Relaxed structures from a DFT study of a vacancy of C next to a vacancy of C in SiC (P63mc)

They can include metastable forms and reference structures, such as a clean host or a free molecule. Learned potentials proposed many of the starting structures, and made any amorphous part.

A periodic cell (C78Si80, charge +3, net moment 1 μB), relaxed in HSE06:
158
Lattice="-6.1558 10.6622 0 7.6948 -2.6655 -10.0772 -12.3116 -5.3311 0" pbc="T T T"
C -6.132 -5.367 -8.167
C -3.102 -5.369 -8.168
C -7.689 -2.677 -8.192
C -4.614 -2.669 -8.197
C -1.547 -2.678 -8.195
C 1.543 -2.667 -8.194
C 4.632 -2.656 -8.205
C -9.244 -0.002 -8.206
C -6.155 -0.002 -8.197
C -3.077 -0.001 -8.196
C 0 -0.006 -8.194
C 3.083 -0.005 -8.19
C -7.709 2.673 -8.206
C -4.622 2.665 -8.196
C -1.536 2.666 -8.196
C 1.541 2.661 -8.193
C -6.162 5.327 -8.19
C -3.078 5.33 -8.193
C 0.016 5.334 -8.205
Si -6.14 -3.556 -7.566
Si -3.089 -3.558 -7.568
Si -0.001 -3.556 -7.565
Si -7.676 -0.9 -7.562
Si -4.611 -0.887 -7.563
Si -1.541 -0.893 -7.566
Si 1.539 -0.891 -7.564
Si 4.615 -0.884 -7.562
Si -6.143 1.766 -7.558
Si -3.078 1.775 -7.562
Si -0.001 1.77 -7.563
Si 3.079 1.772 -7.563
Si -7.693 4.446 -7.561
Si -4.621 4.44 -7.562
Si -1.553 4.434 -7.559
Si 1.54 4.425 -7.559
Si -3.09 7.097 -7.558
Si -4.617 -6.301 -7.53
Si -9.14 1.719 -7.548
Si -0.093 7.053 -7.546
C -7.668 -6.224 -5.668
C -9.23 -3.555 -5.667
C -3.094 -3.552 -5.672
C -6.141 -3.549 -5.671
C -10.772 -0.891 -5.67
C -7.694 -0.883 -5.672
C -4.617 -0.883 -5.668
C -1.541 -0.89 -5.67
C 1.547 -0.891 -5.668
C -12.306 1.792 -5.691
C -9.238 1.792 -5.692
C -6.159 1.781 -5.669
C -3.078 1.78 -5.669
C 0 1.775 -5.668
C -7.721 4.438 -5.669
C -4.623 4.442 -5.668
C -1.537 4.447 -5.67
C -6.158 7.107 -5.669
C -3.073 7.109 -5.669
Si 0.002 -0.001 -5.051
Si -10.772 2.632 -5.073
Si -6.245 -5.255 -4.975
Si -7.709 -2.656 -5.035
Si -1.526 -2.656 -5.041
Si -4.617 -2.643 -5.03
Si -9.24 -0.021 -5.035
Si -6.153 0.004 -5.038
Si -3.076 0.005 -5.045
Si 3.07 0.009 -5.038
Si -7.679 2.669 -5.032
Si -4.613 2.667 -5.039
Si -1.538 2.662 -5.045
Si 1.536 2.657 -5.044
Si -6.145 5.341 -5.035
Si -3.08 5.329 -5.039
Si 0.004 5.309 -5.036
Si -9.141 5.408 -4.974
Si -4.615 7.996 -5.045
Si -1.553 7.999 -5.034
C -9.23 -5.332 -3.152
C -10.773 -2.665 -3.153
C -7.696 -2.661 -3.152
C -4.618 -2.66 -3.151
C -12.31 0.005 -3.159
C -9.235 0.005 -3.158
C -6.156 0.002 -3.154
C -3.077 0.001 -3.153
C 0.002 -0.004 -3.155
C -13.846 2.664 -3.159
C -10.772 2.699 -3.2
C -7.698 2.664 -3.157
C -4.616 2.665 -3.152
C -1.536 2.666 -3.153
C -6.157 5.329 -3.153
C -3.076 5.327 -3.153
C -7.697 7.995 -3.155
C -4.613 7.991 -3.156
C -12.305 5.336 -3.138
C -9.241 5.334 -3.138
Si -10.772 -4.442 -2.542
Si -7.709 -4.428 -2.513
Si -12.312 -1.778 -2.525
Si -9.239 -1.776 -2.518
Si -6.158 -1.77 -2.517
Si -3.078 -1.772 -2.524
Si -13.853 0.884 -2.523
Si -10.773 0.89 -2.537
Si -7.691 0.887 -2.52
Si -4.618 0.89 -2.523
Si -1.541 0.89 -2.544
Si -15.389 3.55 -2.527
Si -3.076 3.55 -2.52
Si -12.317 3.553 -2.522
Si -9.225 3.552 -2.52
Si -6.151 3.551 -2.52
Si -10.772 6.239 -2.505
Si -7.677 6.227 -2.513
Si -4.613 6.213 -2.523
Si -6.152 8.877 -2.548
C -10.77 -4.447 -0.62
C -12.31 -1.778 -0.626
C -9.243 -1.783 -0.62
C -6.159 -1.779 -0.626
C -13.85 0.886 -0.631
C -10.772 0.896 -0.643
C -7.696 0.885 -0.629
C -4.616 0.886 -0.629
C -1.539 0.884 -0.618
C -15.387 3.549 -0.633
C -6.154 3.549 -0.628
C -3.069 3.543 -0.618
C -12.309 3.553 -0.636
C -9.234 3.552 -0.634
C -13.852 6.219 -0.626
C -10.773 6.22 -0.624
C -7.694 6.215 -0.626
C -4.614 6.21 -0.628
C -9.235 8.882 -0.629
C -6.154 8.862 -0.632
Si 0.001 -0.024 -0.159
Si -13.837 -2.665 -0.005
Si -10.785 -2.665 -0.005
Si -7.697 -2.664 -0.003
Si -12.31 0.006 -0.014
Si -9.236 0.001 -0.01
Si -6.157 -0.002 -0.007
Si -3.089 -0.008 -0.022
Si -13.844 2.66 -0.011
Si -10.771 2.667 -0.006
Si -7.694 2.661 -0.006
Si -4.616 2.661 -0.005
Si -15.38 5.32 -0.021
Si -12.311 5.329 -0.006
Si -9.235 5.327 -0.006
Si -6.153 5.322 -0.005
Si -3.072 5.324 -0.008
Si -10.778 7.996 -0.005
Si -7.706 7.986 -0.02
Si -4.603 7.98 -0.023

A periodic cell (C78Si80, charge +2), relaxed in HSE06:
158
Lattice="-6.1558 10.6622 0 7.6948 -2.6655 -10.0772 -12.3116 -5.3311 0" pbc="T T T"
Si -3.076 -0.003 -10.071
Si 0.003 0.001 -10.071
Si -4.616 2.664 -10.076
Si -1.533 2.679 -10.071
Si 1.541 2.679 -10.072
C -6.144 -5.419 -8.234
C -3.094 -5.429 -8.225
C -7.682 -2.692 -8.189
C -4.615 -2.7 -8.198
C -1.557 -2.708 -8.188
C 1.544 -2.672 -8.192
C 4.648 -2.664 -8.204
C -9.252 0.028 -8.175
C -6.158 -0.014 -8.19
C -3.081 -0.011 -8.188
C -0.005 -0.013 -8.186
C 3.08 -0.008 -8.192
C -7.725 2.663 -8.201
C -4.626 2.662 -8.189
C -1.534 2.678 -8.187
C 1.54 2.67 -8.185
C -6.159 5.318 -8.189
C -3.076 5.331 -8.189
C 0.03 5.377 -8.177
Si -4.623 -6.611 -8.111
Si -6.126 -3.62 -7.578
Si -3.106 -3.627 -7.574
Si -0.001 -3.567 -7.56
Si -7.68 -0.906 -7.551
Si -4.616 -0.914 -7.565
Si -1.548 -0.915 -7.564
Si 1.539 -0.895 -7.565
Si 4.621 -0.897 -7.577
Si -6.151 1.756 -7.556
Si -3.079 1.772 -7.56
Si -0.001 1.77 -7.561
Si 3.08 1.768 -7.565
Si -7.697 4.43 -7.567
Si -4.619 4.437 -7.557
Si -1.542 4.454 -7.551
Si -3.082 7.098 -7.556
Si -9.153 1.743 -7.454
Si 1.539 4.44 -7.544
Si -0.061 7.096 -7.457
C -7.662 -6.239 -5.679
C -9.229 -3.562 -5.673
C -6.128 -3.603 -5.676
C -3.103 -3.605 -5.67
C -10.772 -0.883 -5.659
C -7.694 -0.899 -5.662
C -4.623 -0.909 -5.674
C -1.547 -0.91 -5.673
C 1.548 -0.895 -5.673
C -6.159 1.768 -5.664
C -3.08 1.774 -5.671
C -0.002 1.774 -5.674
C -7.717 4.423 -5.665
C -4.624 4.439 -5.663
C -1.536 4.459 -5.665
C -6.158 7.1 -5.663
C -3.077 7.111 -5.662
C -12.305 1.8 -5.612
C -9.232 1.792 -5.613
Si -3.086 -0.011 -5.058
Si -0.002 -0.008 -5.059
Si 3.083 -0.003 -5.053
Si -1.54 2.669 -5.056
Si 1.538 2.66 -5.053
Si -6.202 -5.326 -4.982
Si -7.696 -2.685 -5.042
Si -4.616 -2.676 -5.037
Si -1.535 -2.679 -5.036
Si -12.305 -0.012 -5.011
Si -9.237 -0.022 -5.011
Si -6.152 -0.011 -5.036
Si -10.768 2.686 -4.981
Si -7.67 2.662 -5.006
Si -4.614 2.661 -5.04
Si -9.18 5.337 -4.972
Si -6.152 5.335 -5.028
Si -3.084 5.334 -5.035
Si -4.623 7.999 -5.036
Si -1.558 7.996 -5.011
C -9.217 -5.34 -3.179
C -10.767 -2.656 -3.177
C -7.687 -2.674 -3.159
C -4.617 -2.672 -3.153
C -6.157 -0.003 -3.151
C -3.093 -0.007 -3.181
C -0.002 0.012 -3.177
C -4.621 2.666 -3.154
C -1.545 2.682 -3.178
C -3.085 5.342 -3.151
C -12.31 0.002 -3.14
C -9.231 0 -3.141
C -13.851 2.667 -3.137
C -10.768 2.675 -3.123
C -7.691 2.667 -3.133
C -12.298 5.319 -3.133
C -9.236 5.325 -3.124
C -6.159 5.335 -3.142
C -7.694 8.001 -3.145
C -4.625 8.008 -3.143
Si -10.755 -4.435 -2.582
Si -1.562 0.901 -2.585
Si -7.702 -4.441 -2.519
Si -12.311 -1.783 -2.535
Si -9.228 -1.781 -2.528
Si -6.154 -1.778 -2.519
Si -3.08 -1.772 -2.527
Si -13.855 0.885 -2.513
Si -10.77 0.879 -2.507
Si -7.689 0.885 -2.508
Si -4.618 0.889 -2.527
Si -12.317 3.545 -2.492
Si -9.223 3.549 -2.487
Si -15.394 3.556 -2.519
Si -6.15 3.558 -2.507
Si -3.085 3.562 -2.533
Si -10.77 6.228 -2.5
Si -7.68 6.235 -2.501
Si -4.619 6.233 -2.51
Si -6.158 8.916 -2.514
C -10.718 -4.414 -0.723
C -1.596 0.923 -0.726
C -12.31 -1.787 -0.642
C -9.219 -1.769 -0.639
C -6.154 -1.778 -0.626
C -13.85 0.887 -0.623
C -10.771 0.887 -0.62
C -7.695 0.891 -0.618
C -4.622 0.892 -0.628
C -15.387 3.559 -0.625
C -12.311 3.552 -0.612
C -9.23 3.561 -0.607
C -6.157 3.565 -0.616
C -3.095 3.576 -0.641
C -13.845 6.217 -0.626
C -10.771 6.222 -0.617
C -7.688 6.249 -0.609
C -4.624 6.251 -0.611
C -9.237 8.893 -0.63
C -6.157 8.971 -0.584
Si -12.315 -5.153 -0.113
Si -10.751 -2.668 -0.052
Si -1.564 2.671 -0.058
Si -7.692 -2.666 -0.005
Si -12.311 -0.011 -0.011
Si -9.231 -0.004 -0.001
Si -6.156 -0.001 -0.005
Si -3.077 0.007 -0.037
Si -16.936 2.706 0
Si -13.851 2.662 -0.001
Si -4.619 2.67 -0.007
Si -15.393 5.332 -0.033
Si -3.083 5.342 -0.005
Si -10.773 8.001 -0.002
Si -7.689 8.042 0

A periodic cell (C78Si80, charge +1, net moment 1 μB), relaxed in HSE06:
158
Lattice="-6.1558 10.6622 0 7.6948 -2.6655 -10.0772 -12.3116 -5.3311 0" pbc="T T T"
Si -3.112 -5.35 -10.06
Si -0.011 -5.341 -10.07
Si -1.546 -2.682 -10.075
Si 1.545 -2.674 -10.076
Si -7.727 2.65 -10.065
Si -4.632 2.661 -10.076
C -3.127 -5.37 -8.17
C -6.19 -5.24 -8.193
C -4.616 -2.652 -8.188
C -1.535 -2.687 -8.186
C 1.588 -2.68 -8.188
C -7.709 -2.645 -8.195
C 4.73 -2.616 -8.213
C -9.266 -0.025 -8.207
C -6.172 0.004 -8.189
C -3.079 -0.002 -8.189
C 0.001 -0.025 -8.192
C 3.07 0.01 -8.196
C -7.764 2.65 -8.175
C -1.532 2.642 -8.201
C 1.525 2.643 -8.205
C -4.63 2.667 -8.187
C -6.159 5.319 -8.182
C -3.026 5.339 -8.202
Si -11.838 2.332 -7.682
Si -3.09 -3.567 -7.55
Si 0.023 -3.562 -7.558
Si -6.167 -3.507 -7.553
Si -7.703 -0.894 -7.554
Si -4.621 -0.882 -7.556
Si -1.542 -0.905 -7.559
Si 1.551 -0.899 -7.561
Si 4.626 -0.845 -7.567
Si 0 1.742 -7.561
Si -3.093 1.767 -7.556
Si 3.084 1.777 -7.557
Si -4.609 4.442 -7.555
Si -1.554 4.382 -7.57
Si 1.549 4.386 -7.573
Si -2.976 7.126 -7.566
Si -4.728 -6.166 -7.459
Si -9.278 1.707 -7.49
Si -6.182 1.776 -7.55
Si -7.724 4.432 -7.543
C -7.682 -6.191 -5.669
C -9.233 -3.546 -5.664
C -6.157 -3.529 -5.654
C -3.071 -3.541 -5.657
C -10.776 -0.886 -5.695
C -7.699 -0.88 -5.663
C -4.615 -0.878 -5.662
C -1.534 -0.888 -5.666
C 1.55 -0.888 -5.667
C -12.221 1.837 -5.748
C -6.149 1.784 -5.66
C -3.067 1.785 -5.667
C 0.006 1.769 -5.671
C -7.694 4.448 -5.651
C -4.598 4.451 -5.667
C -1.499 4.462 -5.702
C -6.138 7.11 -5.665
C -3.034 7.121 -5.68
C -9.216 1.779 -5.618
C -10.763 4.505 -5.581
Si -12.28 0.058 -5.096
Si -13.798 2.688 -5.085
Si -1.521 2.67 -5.055
Si -3.057 5.349 -5.06
Si -4.591 7.997 -5.055
Si -9.23 -5.324 -5.037
Si -6.159 -5.297 -5.007
Si -7.697 -2.656 -5.029
Si -4.612 -2.653 -5.033
Si -1.528 -2.663 -5.049
Si -9.229 0.001 -5.028
Si -6.155 0.006 -5.037
Si -3.073 0.001 -5.043
Si 0.007 -0.009 -5.045
Si -10.745 2.706 -5.005
Si -7.678 2.673 -5.025
Si -4.606 2.671 -5.042
Si 1.536 2.658 -5.042
Si -6.146 5.334 -5.043
Si -9.22 5.359 -5.01
C -12.303 0.02 -3.189
C -3.076 -0.002 -3.152
C -0.005 -0.01 -3.153
C -13.83 2.672 -3.177
C -4.611 2.665 -3.156
C -1.533 2.678 -3.172
C -6.148 5.327 -3.151
C -3.062 5.333 -3.171
C -7.691 7.989 -3.156
C -4.603 7.991 -3.163
C -9.242 -5.327 -3.141
C -10.778 -2.67 -3.148
C -7.7 -2.664 -3.139
C -4.611 -2.661 -3.138
C -9.24 -0.01 -3.144
C -6.156 -0.002 -3.149
C -10.762 2.676 -3.128
C -7.69 2.663 -3.14
C -12.321 5.345 -3.125
C -9.224 5.337 -3.125
Si -10.791 -4.453 -2.507
Si -7.706 -4.439 -2.502
Si -12.31 -1.761 -2.536
Si -9.241 -1.785 -2.507
Si -6.158 -1.778 -2.514
Si -3.067 -1.778 -2.523
Si -13.839 0.898 -2.539
Si -10.771 0.894 -2.519
Si -7.695 0.881 -2.516
Si -4.617 0.888 -2.523
Si -1.542 0.9 -2.544
Si -6.15 3.548 -2.521
Si -15.378 3.552 -2.534
Si -12.308 3.561 -2.514
Si -9.224 3.555 -2.508
Si -3.074 3.558 -2.532
Si -10.773 6.222 -2.51
Si -7.686 6.214 -2.526
Si -4.605 6.214 -2.535
Si -6.151 8.867 -2.548
C -1.564 0.912 -0.657
C -10.829 -4.477 -0.579
C -12.317 -1.769 -0.636
C -9.254 -1.8 -0.61
C -6.158 -1.788 -0.618
C -13.85 0.89 -0.637
C -10.774 0.883 -0.624
C -7.698 0.87 -0.621
C -4.619 0.882 -0.63
C -15.396 3.546 -0.632
C -9.233 3.54 -0.619
C -6.158 3.539 -0.629
C -12.316 3.552 -0.62
C -3.083 3.558 -0.636
C -13.877 6.21 -0.607
C -10.777 6.214 -0.616
C -7.697 6.192 -0.617
C -4.618 6.208 -0.637
C -6.166 8.838 -0.636
C -9.22 8.882 -0.595
Si -7.695 7.952 -0.059
Si -13.855 -2.642 -0.003
Si -0.101 -0.058 -0.028
Si -12.313 0.003 -0.002
Si -3.071 0.021 -0.002
Si -7.695 2.647 -0.002
Si -13.854 2.663 -0.004
Si -10.777 2.658 -0.002
Si -4.615 2.661 -0.007
Si -9.246 5.308 -0.011
Si -6.147 5.307 -0.015
Si -3.075 5.332 -0.009
Si -10.774 7.99 -0.008
Si -4.611 7.978 -0.019

A periodic cell (C78Si80), relaxed in HSE06:
158
Lattice="-6.1558 10.6622 0 7.6948 -2.6655 -10.0772 -12.3116 -5.3311 0" pbc="T T T"
Si -1.542 -2.656 -10.076
Si -6.18 -0.013 -10.07
Si 1.433 2.546 -10.06
Si -7.718 2.649 -10.074
Si 4.575 2.644 -10.064
Si 3.036 5.29 -10.053
C -6.146 -5.335 -8.19
C -3.079 -5.319 -8.189
C -7.741 -2.689 -8.175
C -4.622 -2.651 -8.191
C 1.54 -2.672 -8.196
C 4.623 -2.683 -8.195
C -1.528 -2.615 -8.19
C -9.296 -0.063 -8.164
C 3.132 -0.067 -8.199
C -6.174 -0.009 -8.182
C -3.049 0.046 -8.208
C 0.092 0.087 -8.219
C -7.717 2.649 -8.186
C -10.783 2.653 -8.189
C -4.639 2.682 -8.203
C -6.175 5.337 -8.192
C -3.104 5.329 -8.205
C -0.038 5.325 -8.197
Si 0.783 2.04 -7.767
Si -4.614 -6.221 -7.56
Si -6.17 -3.556 -7.554
Si -3.07 -3.528 -7.563
Si -0.004 -3.538 -7.565
Si -4.616 -0.872 -7.559
Si 1.564 -0.883 -7.574
Si 4.64 -0.916 -7.56
Si -1.464 -0.797 -7.576
Si -9.262 1.739 -7.553
Si -6.179 1.766 -7.558
Si -3.124 1.806 -7.582
Si -7.709 4.439 -7.562
Si -4.645 4.458 -7.563
Si -1.577 4.491 -7.565
Si -3.079 7.117 -7.56
Si -0.014 7.101 -7.555
Si -7.732 -0.914 -7.544
Si 3.065 1.678 -7.485
Si 1.433 4.369 -7.45
C -7.682 -6.23 -5.66
C -6.14 -3.551 -5.659
C -3.066 -3.539 -5.67
C -7.695 -0.891 -5.65
C -4.602 -0.875 -5.67
C -1.508 -0.856 -5.685
C 1.563 -0.89 -5.672
C -12.313 1.777 -5.659
C -9.232 1.779 -5.662
C -6.148 1.781 -5.67
C -3.04 1.803 -5.71
C 0.091 1.825 -5.74
C -10.769 4.444 -5.666
C -7.696 4.447 -5.67
C -1.538 4.442 -5.688
C -4.622 4.45 -5.674
C -6.151 7.116 -5.672
C -3.075 7.105 -5.666
C -9.182 -3.573 -5.593
C -10.767 -0.851 -5.578
Si -1.525 -2.64 -5.06
Si -3.051 0.011 -5.066
Si 0.042 0.049 -5.09
Si -7.697 2.67 -5.05
Si -4.602 2.674 -5.063
Si -1.463 2.66 -5.098
Si -9.233 5.339 -5.054
Si -9.216 -5.344 -5.016
Si -6.152 -5.332 -5.041
Si -10.737 -2.656 -5.012
Si -7.673 -2.669 -5.015
Si -4.605 -2.658 -5.047
Si -12.307 0.011 -5.017
Si -9.228 0.014 -5.015
Si -6.152 0.002 -5.043
Si -13.85 2.662 -5.032
Si -10.771 2.666 -5.039
Si -6.162 5.341 -5.048
Si -3.087 5.332 -5.042
Si -4.614 8 -5.04
C -4.615 -2.659 -3.155
C -6.153 0.003 -3.156
C -3.068 0.008 -3.174
C 0.012 0.009 -3.174
C -7.703 2.664 -3.166
C -4.601 2.658 -3.185
C -1.522 2.664 -3.186
C -9.244 5.335 -3.164
C -6.171 5.326 -3.161
C -3.089 5.327 -3.15
C -7.693 8.007 -3.168
C -9.235 -5.348 -3.129
C -10.759 -2.663 -3.124
C -7.686 -2.662 -3.13
C -12.329 0.003 -3.133
C -9.229 0.006 -3.131
C -13.86 2.659 -3.141
C -10.776 2.668 -3.144
C -12.318 5.33 -3.148
C -4.623 7.984 -3.144
Si -6.15 3.535 -2.558
Si -10.772 -4.443 -2.514
Si -7.703 -4.444 -2.514
Si -12.308 -1.78 -2.519
Si -9.229 -1.772 -2.505
Si -6.155 -1.771 -2.518
Si -3.074 -1.77 -2.535
Si -13.868 0.884 -2.505
Si -10.778 0.888 -2.516
Si -7.693 0.891 -2.517
Si -4.61 0.887 -2.535
Si -1.525 0.892 -2.54
Si -15.402 3.54 -2.502
Si -3.067 3.545 -2.539
Si -12.322 3.551 -2.519
Si -9.233 3.56 -2.531
Si -10.782 6.224 -2.538
Si -7.709 6.227 -2.545
Si -4.643 6.203 -2.501
Si -6.155 8.892 -2.531
C -6.15 3.49 -0.701
C -10.784 -4.448 -0.618
C -12.317 -1.777 -0.624
C -9.241 -1.772 -0.613
C -6.166 -1.776 -0.626
C -13.883 0.878 -0.611
C -10.785 0.893 -0.622
C -7.701 0.885 -0.63
C -4.614 0.874 -0.64
C -1.54 0.885 -0.637
C -15.421 3.528 -0.605
C -3.078 3.541 -0.639
C -12.33 3.551 -0.622
C -9.234 3.562 -0.607
C -13.874 6.215 -0.621
C -10.805 6.225 -0.626
C -7.738 6.222 -0.644
C -4.682 6.174 -0.585
C -9.24 8.881 -0.636
C -6.17 8.876 -0.629
Si -9.271 5.347 -0.073
Si -10.779 -2.665 -0.001
Si -7.708 -2.664 -0.002
Si -12.328 0.001 -0.002
Si -6.159 0.002 -0.006
Si -3.077 -0.004 -0.009
Si -4.61 2.647 -0.012
Si -10.783 2.669 -0.012
Si -7.669 2.658 -0.001
Si -1.541 2.661 -0.004
Si -12.344 5.329 -0.013
Si -10.786 8.01 -0.016
Si -7.705 7.992 -0.008
Si -6.165 10.653 -0.003

A periodic cell (C78Si80, charge -1, net moment 1 μB), relaxed in HSE06:
158
Lattice="-6.1558 10.6622 0 7.6948 -2.6655 -10.0772 -12.3116 -5.3311 0" pbc="T T T"
Si -3.109 -5.354 -10.067
Si -0.008 -5.341 -10.069
Si 1.547 -2.675 -10.074
Si 4.635 -2.654 -10.069
Si 7.563 -2.703 -10.074
Si -7.74 2.656 -10.06
Si -4.631 2.664 -10.071
Si -1.542 2.655 -10.072
Si -3.058 5.326 -10.064
Si 0.109 5.296 -10.006
C -3.123 -5.366 -8.176
C -6.184 -5.257 -8.197
C -7.703 -2.652 -8.196
C -4.619 -2.66 -8.189
C -1.539 -2.686 -8.187
C 1.579 -2.679 -8.187
C 4.729 -2.632 -8.212
C -9.214 -0.023 -8.208
C -6.161 0 -8.188
C -3.084 -0.013 -8.189
C 0 -0.019 -8.193
C 3.074 0.01 -8.195
C -7.769 2.648 -8.17
C -1.559 2.628 -8.191
C -4.638 2.664 -8.183
C 1.519 2.658 -8.212
C -6.174 5.317 -8.181
C -3.072 5.333 -8.187
Si -11.687 2.296 -7.779
Si 1.498 4.474 -7.694
Si -3.092 -3.572 -7.553
Si 0.019 -3.564 -7.559
Si -6.169 -3.525 -7.558
Si -7.703 -0.892 -7.563
Si -4.622 -0.89 -7.559
Si -1.543 -0.903 -7.563
Si 1.551 -0.896 -7.567
Si 4.633 -0.872 -7.574
Si -6.195 1.776 -7.554
Si -3.098 1.762 -7.556
Si -0.008 1.762 -7.571
Si 3.073 1.789 -7.566
Si -4.621 4.445 -7.553
Si -2.971 7.119 -7.573
Si -4.711 -6.199 -7.489
Si -9.335 1.714 -7.468
Si -7.731 4.423 -7.546
Si -1.566 4.397 -7.548
C -7.685 -6.194 -5.671
C -9.237 -3.541 -5.671
C -6.155 -3.536 -5.654
C -3.072 -3.545 -5.658
C -10.797 -0.864 -5.748
C -7.7 -0.887 -5.665
C -4.619 -0.886 -5.663
C -1.536 -0.889 -5.669
C 1.547 -0.885 -5.673
C -12.234 1.828 -5.741
C -6.15 1.779 -5.659
C -3.075 1.775 -5.664
C -0.002 1.777 -5.681
C -4.613 4.447 -5.661
C -1.536 4.453 -5.667
C -6.141 7.109 -5.665
C -3.039 7.116 -5.681
C -9.198 1.768 -5.588
C -7.698 4.443 -5.648
C -10.765 4.493 -5.594
Si 0.005 0.001 -5.054
Si -12.297 0.062 -5.112
Si -13.79 2.676 -5.094
Si -1.535 2.676 -5.054
Si 1.528 2.685 -5.076
Si -3.069 5.343 -5.05
Si -4.588 7.996 -5.06
Si -9.23 -5.322 -5.045
Si -6.156 -5.309 -5.016
Si -7.699 -2.658 -5.035
Si -4.611 -2.659 -5.028
Si -1.53 -2.664 -5.045
Si -9.242 -0.002 -5.045
Si -6.161 0.001 -5.04
Si -3.078 -0.006 -5.041
Si -10.751 2.685 -5.02
Si -7.681 2.663 -5.017
Si -4.611 2.667 -5.042
Si -9.227 5.349 -5.012
Si -6.154 5.332 -5.038
C -9.242 -5.323 -3.151
C -10.779 -2.661 -3.17
C -12.305 0.016 -3.188
C -6.157 -0.005 -3.15
C -3.08 -0.013 -3.153
C -0.008 0 -3.171
C -13.832 2.674 -3.177
C -4.611 2.663 -3.155
C -1.537 2.678 -3.175
C -3.072 5.338 -3.161
C -7.685 7.991 -3.157
C -4.599 7.995 -3.174
C -7.698 -2.666 -3.142
C -4.604 -2.662 -3.129
C -9.243 -0.016 -3.149
C -10.761 2.676 -3.128
C -7.685 2.666 -3.132
C -12.319 5.343 -3.128
C -9.222 5.339 -3.124
C -6.151 5.331 -3.145
Si -1.549 0.902 -2.552
Si -10.795 -4.446 -2.516
Si -7.707 -4.442 -2.504
Si -12.312 -1.761 -2.543
Si -9.244 -1.785 -2.514
Si -6.154 -1.78 -2.51
Si -3.048 -1.787 -2.489
Si -13.84 0.899 -2.541
Si -10.775 0.892 -2.525
Si -7.699 0.88 -2.52
Si -4.615 0.883 -2.52
Si -6.148 3.55 -2.516
Si -15.376 3.556 -2.537
Si -12.306 3.558 -2.516
Si -9.225 3.556 -2.506
Si -3.074 3.56 -2.531
Si -10.772 6.221 -2.504
Si -7.686 6.225 -2.505
Si -4.609 6.224 -2.527
Si -6.142 8.879 -2.546
C -1.582 0.923 -0.696
C -6.132 8.867 -0.679
C -10.829 -4.465 -0.599
C -12.317 -1.771 -0.64
C -9.25 -1.797 -0.615
C -6.149 -1.789 -0.616
C -13.849 0.892 -0.637
C -10.774 0.883 -0.626
C -7.699 0.87 -0.623
C -4.619 0.876 -0.63
C -9.23 3.546 -0.615
C -6.151 3.538 -0.628
C -15.381 3.554 -0.638
C -12.311 3.554 -0.62
C -3.084 3.562 -0.636
C -13.877 6.211 -0.608
C -10.776 6.215 -0.611
C -7.69 6.203 -0.605
C -4.617 6.221 -0.633
C -9.177 8.864 -0.557
Si -12.315 0 -0.005
Si -9.241 -0.016 0
Si -16.916 2.674 -0.014
Si -13.851 2.667 -0.003
Si -10.774 2.66 -0.001
Si -7.693 2.651 -0.003
Si -4.612 2.657 -0.005
Si -1.546 2.677 -0.011
Si -6.149 5.312 -0.013
Si -3.079 5.336 -0.009
